Relaxed structures: Fm-3m PbF2(110) on P63/mmc MoSe2(0001)

4 cells of PbF2(110) on 10 of MoSe2(0001), with [001] along [1-100]; the film is strained by −0.7% and −2.7% in the plane and +1.9% along its normal. The learned potential PET-MAD placed the film on the substrate, for up to three pairs of terminations. DFT then relaxed up to 6 Å on each side of the interface, with the rest of the substrate held and the rest of the film rigid, and the same atoms of each slab alone.

The interface (72 F, 40 Mo, 36 Pb and 80 Se atoms), relaxed in r2SCAN+rVV10:
228
Lattice="0 5.733 0 -16.5498 0 0 0 0 57.6" pbc="T T F"
Se -14.89 0.955 7.23
Se -11.58 0.955 7.23
Se -8.27 0.955 7.23
Se -4.96 0.955 7.23
Se -1.65 0.955 7.23
Se -16.545 3.822 7.23
Se -13.235 3.822 7.23
Se -9.925 3.822 7.23
Se -6.615 3.822 7.23
Se -3.305 3.822 7.23
Mo -16.547 1.91 8.885
Mo -13.237 1.91 8.885
Mo -9.927 1.91 8.885
Mo -6.617 1.91 8.885
Mo -3.307 1.91 8.885
Mo -14.892 4.777 8.885
Mo -11.582 4.777 8.885
Mo -8.272 4.777 8.885
Mo -4.962 4.777 8.885
Mo -1.652 4.777 8.885
Se -14.892 0.954 10.534
Se -11.582 0.954 10.534
Se -8.273 0.954 10.534
Se -4.963 0.954 10.534
Se -1.653 0.954 10.534
Se -16.547 3.821 10.534
Se -13.237 3.821 10.534
Se -9.928 3.821 10.534
Se -6.617 3.821 10.534
Se -3.308 3.821 10.534
Se -13.24 1.911 13.819
Se -9.93 1.911 13.819
Se -6.62 1.911 13.819
Se -3.31 1.911 13.819
Se 0 1.911 13.819
Se -14.895 4.777 13.819
Se -11.585 4.777 13.819
Se -8.275 4.777 13.819
Se -4.965 4.777 13.819
Se -1.655 4.777 13.819
Mo -14.895 0.956 15.478
Mo -11.585 0.956 15.478
Mo -8.275 0.956 15.478
Mo -4.965 0.956 15.478
Mo -1.655 0.956 15.478
Mo -13.24 3.822 15.478
Mo -9.93 3.822 15.478
Mo -6.62 3.822 15.478
Mo -3.31 3.822 15.478
Mo 0 3.822 15.478
Se -13.24 1.911 17.137
Se -9.93 1.911 17.137
Se -6.62 1.911 17.137
Se -3.31 1.911 17.137
Se 0 1.911 17.137
Se -14.895 4.777 17.137
Se -11.585 4.777 17.137
Se -8.275 4.777 17.137
Se -4.965 4.777 17.137
Se -1.655 4.777 17.137
Se -14.895 0.956 20.381
Se -11.585 0.956 20.381
Se -8.275 0.956 20.381
Se -4.965 0.956 20.381
Se -1.655 0.956 20.381
Se -13.24 3.822 20.381
Se -9.93 3.822 20.381
Se -6.62 3.822 20.381
Se -3.31 3.822 20.381
Se 0 3.822 20.381
Mo -13.24 1.911 22.041
Mo -9.93 1.911 22.041
Mo -6.62 1.911 22.041
Mo -3.31 1.911 22.041
Mo 0 1.911 22.041
Mo -14.895 4.777 22.041
Mo -11.585 4.777 22.041
Mo -8.275 4.777 22.041
Mo -4.965 4.777 22.041
Mo -1.655 4.777 22.041
Se -14.895 0.956 23.7
Se -11.585 0.956 23.7
Se -8.275 0.956 23.7
Se -4.965 0.956 23.7
Se -1.655 0.956 23.7
Se -13.24 3.822 23.7
Se -9.93 3.822 23.7
Se -6.62 3.822 23.7
Se -3.31 3.822 23.7
Se 0 3.822 23.7
Se -9.931 1.879 26.923
Se -6.607 1.877 26.914
Se -3.288 1.884 26.938
Se -11.587 4.747 26.94
Se -8.269 4.739 26.912
Se -4.947 4.743 26.922
Se -16.538 1.89 26.962
Se -13.241 1.887 26.954
Se -14.89 4.755 26.965
Se -1.638 4.753 26.954
Mo -14.887 0.932 28.62
Mo -11.576 0.923 28.593
Mo -8.265 0.914 28.563
Mo -4.956 0.918 28.574
Mo -1.647 0.929 28.609
Mo -16.543 3.799 28.622
Mo -13.229 3.798 28.614
Mo -9.918 3.794 28.581
Mo -6.61 3.792 28.571
Mo -3.304 3.796 28.597
Se -9.903 1.873 30.221
Se -6.617 1.87 30.207
Se -3.322 1.878 30.239
Se -8.26 4.747 30.236
Se -4.968 4.749 30.244
Se -16.548 1.888 30.272
Se -13.216 1.884 30.261
Se -11.56 4.75 30.259
Se -14.883 4.753 30.281
Se -1.658 4.753 30.273
F -8.493 1.273 33.548
Pb -14.71 2.639 33.501
Pb -2.288 2.644 33.515
Pb -10.576 2.658 33.529
Pb -6.426 2.678 33.541
F -12.621 1.24 33.561
F -0.231 1.24 33.571
F -4.378 1.273 33.567
F -12.664 4.018 33.572
F -8.516 4.033 33.596
F -4.331 4.026 33.585
F -0.214 4.02 33.557
F -14.701 1.275 35.434
F -10.57 1.293 35.443
F -2.295 1.281 35.439
F -14.708 3.998 35.432
F -2.284 4.017 35.444
Pb -12.644 5.51 35.442
Pb -8.502 5.534 35.443
Pb -4.358 5.526 35.444
Pb -0.22 5.509 35.438
F -6.431 1.309 35.45
F -10.578 4.026 35.456
F -6.428 4.046 35.474
F -12.636 1.21 37.692
F -8.5 1.217 37.699
F -4.369 1.219 37.7
F -0.233 1.209 37.685
Pb -14.709 2.641 37.694
Pb -2.294 2.648 37.696
Pb -10.575 2.651 37.691
Pb -6.433 2.655 37.699
F -12.647 4.075 37.699
F -8.507 4.09 37.687
F -4.363 4.078 37.692
F -0.218 4.074 37.696
F -14.709 1.228 39.772
F -10.571 1.228 39.772
F -6.434 1.228 39.772
F -2.296 1.228 39.772
F -14.709 4.064 39.772
F -10.571 4.064 39.772
F -6.433 4.064 39.772
F -2.296 4.064 39.772
Pb -12.64 5.513 39.772
Pb -8.502 5.513 39.772
Pb -4.365 5.513 39.772
Pb -0.228 5.513 39.772
F -12.64 1.198 41.896
F -8.502 1.198 41.896
F -4.365 1.198 41.896
F -0.227 1.198 41.896
Pb -14.709 2.647 41.895
Pb -10.571 2.647 41.895
Pb -6.434 2.647 41.895
Pb -2.296 2.647 41.895
F -12.64 4.095 41.896
F -8.502 4.095 41.896
F -4.365 4.095 41.896
F -0.227 4.095 41.896
F -14.709 1.228 44.02
F -10.571 1.228 44.02
F -6.434 1.228 44.02
F -2.296 1.228 44.02
F -14.709 4.064 44.02
F -10.571 4.064 44.02
F -6.433 4.064 44.02
F -2.296 4.064 44.02
Pb -12.64 5.513 44.019
Pb -8.502 5.513 44.019
Pb -4.365 5.513 44.019
Pb -0.228 5.513 44.019
F -12.638 1.214 46.118
F -8.501 1.214 46.118
F -4.363 1.214 46.118
F -0.226 1.214 46.118
Pb -14.711 2.649 46.112
Pb -10.574 2.649 46.112
Pb -6.437 2.649 46.112
Pb -2.299 2.649 46.112
F -12.638 4.077 46.113
F -8.5 4.077 46.113
F -4.363 4.077 46.113
F -0.225 4.077 46.113
F -14.711 1.288 48.392
F -10.573 1.288 48.392
F -6.436 1.288 48.392
F -2.299 1.288 48.392
F -14.709 4.006 48.387
F -10.572 4.006 48.387
F -6.434 4.006 48.387
F -2.297 4.006 48.387
Pb -12.642 5.511 48.38
Pb -8.505 5.511 48.38
Pb -4.367 5.511 48.38
Pb -0.23 5.511 48.38
F -12.639 1.262 50.26
F -8.501 1.262 50.26
F -4.364 1.262 50.26
F -0.226 1.262 50.26
Pb -14.718 2.643 50.326
Pb -10.581 2.643 50.326
Pb -6.443 2.643 50.326
Pb -2.306 2.643 50.326
F -12.638 4.022 50.255
F -8.501 4.022 50.255
F -4.364 4.022 50.255
F -0.226 4.022 50.255

The strained slab of Fm-3m PbF2(110) alone (72 F and 36 Pb atoms), relaxed in r2SCAN+rVV10:
108
Lattice="0 5.733 0 -16.5498 0 0 0 0 30.24" pbc="T T F"
Pb -14.696 2.628 6.719
Pb -10.562 2.617 6.724
Pb -6.432 2.623 6.729
Pb -2.289 2.623 6.713
F -12.628 1.235 6.786
F -8.489 1.245 6.799
F -4.361 1.241 6.788
F -0.214 1.258 6.792
F -12.62 3.997 6.802
F -8.493 3.998 6.802
F -4.359 3.99 6.804
F -0.216 4.01 6.781
F -14.693 1.269 8.638
F -10.565 1.265 8.645
F -6.435 1.261 8.64
F -2.288 1.272 8.634
F -14.693 3.991 8.641
F -10.569 3.977 8.64
F -6.432 3.984 8.641
F -2.288 3.984 8.633
Pb -12.627 5.491 8.657
Pb -8.504 5.49 8.659
Pb -4.358 5.489 8.657
Pb -0.218 5.504 8.65
F -12.637 1.195 10.916
F -8.496 1.192 10.918
F -4.35 1.195 10.914
F -0.229 1.202 10.925
Pb -14.704 2.63 10.915
Pb -10.564 2.625 10.918
Pb -6.422 2.623 10.916
Pb -2.288 2.631 10.909
F -12.629 4.057 10.915
F -8.489 4.056 10.913
F -4.345 4.055 10.913
F -0.221 4.066 10.909
F -14.698 1.208 12.996
F -10.561 1.208 12.996
F -6.423 1.208 12.996
F -2.286 1.208 12.996
F -14.698 4.044 12.996
F -10.56 4.044 12.996
F -6.423 4.044 12.996
F -2.285 4.044 12.996
Pb -12.629 5.493 12.995
Pb -8.492 5.493 12.995
Pb -4.354 5.493 12.995
Pb -0.217 5.493 12.995
F -12.629 1.177 15.12
F -8.492 1.177 15.12
F -4.354 1.177 15.12
F -0.217 1.177 15.12
Pb -14.698 2.626 15.119
Pb -10.561 2.626 15.119
Pb -6.423 2.626 15.119
Pb -2.286 2.626 15.119
F -12.629 4.074 15.12
F -8.492 4.074 15.12
F -4.354 4.074 15.12
F -0.217 4.074 15.12
F -14.698 1.208 17.244
F -10.561 1.208 17.244
F -6.423 1.208 17.244
F -2.286 1.208 17.244
F -14.698 4.044 17.244
F -10.56 4.044 17.244
F -6.423 4.044 17.244
F -2.285 4.044 17.244
Pb -12.629 5.493 17.243
Pb -8.492 5.493 17.243
Pb -4.354 5.493 17.243
Pb -0.217 5.493 17.243
F -12.627 1.194 19.342
F -8.49 1.194 19.342
F -4.352 1.194 19.342
F -0.215 1.194 19.342
Pb -14.701 2.629 19.336
Pb -10.563 2.629 19.336
Pb -6.426 2.629 19.336
Pb -2.289 2.629 19.336
F -12.627 4.057 19.337
F -8.49 4.057 19.337
F -4.352 4.057 19.337
F -0.215 4.057 19.337
F -14.7 1.267 21.615
F -10.563 1.267 21.615
F -6.426 1.267 21.615
F -2.288 1.267 21.615
F -14.698 3.985 21.611
F -10.561 3.985 21.611
F -6.424 3.985 21.611
F -2.286 3.985 21.611
Pb -12.632 5.49 21.604
Pb -8.494 5.49 21.604
Pb -4.357 5.49 21.604
Pb -0.22 5.49 21.604
F -12.628 1.242 23.483
F -8.491 1.242 23.483
F -4.353 1.242 23.483
F -0.216 1.242 23.483
Pb -14.707 2.622 23.549
Pb -10.57 2.622 23.549
Pb -6.433 2.622 23.549
Pb -2.295 2.622 23.549
F -12.628 4.002 23.479
F -8.49 4.002 23.479
F -4.353 4.002 23.479
F -0.215 4.002 23.479
